Relaxed surfaces of BN (P-6m2)

Miller indices refer to the conventional cell with roughly a = 2.5 Å, c = 6.6 Å. A slab's termination, or an adsorbate's site, needn't be the most stable one. Unless it was free, the lattice is the bulk crystal's, which may come from another functional.

A (0001) slab (4 B and 4 N atoms), relaxed in r2SCAN+rVV10 with the first 4 atoms held:
8
Lattice="2.4899 0 0 -1.245 2.1563 0 0 0 23.0473" pbc="T T F"
N 0 0 9.879
B 1.245 0.719 9.879
B 0 0 13.168
N 0 1.438 13.168
B 0 0 6.612
N 0 1.438 6.61
N 0 0 16.436
B 1.245 0.719 16.434

A (0001) slab (8 B and 8 N atoms), relaxed in r2SCAN+rVV10:
16
Lattice="2.4899 0 0 0 4.3127 0 0 0 26.3364" pbc="T T F"
B 0 4.279 6.693
N 1.245 4.289 6.669
B 1.245 0.611 9.906
N 1.245 2.048 9.897
B 0 2.767 9.903
N 0 4.205 9.911
N 0 1.323 13.168
B 1.245 2.042 13.169
N 1.245 3.479 13.169
B 0 4.198 13.168
B 1.245 0.611 16.433
N 1.245 2.048 16.426
B 0 2.767 16.43
N 0 4.205 16.439
B 1.245 2.122 19.643
N 0 2.132 19.667

A (0001) slab (6 B and 6 N atoms), relaxed in r2SCAN+rVV10 with the first 4 atoms held:
12
Lattice="2.4899 0 0 -1.245 2.1563 0 0 0 29.6254" pbc="T T F"
B 0 0 13.168
N 0 1.438 13.168
N 0 0 16.457
B 1.245 0.719 16.457
B 0 0 6.612
N 0 1.438 6.61
N 0 0 9.879
B 1.245 0.719 9.879
B 0 0 19.746
N 0 1.438 19.746
N 0 0 23.014
B 1.245 0.719 23.012
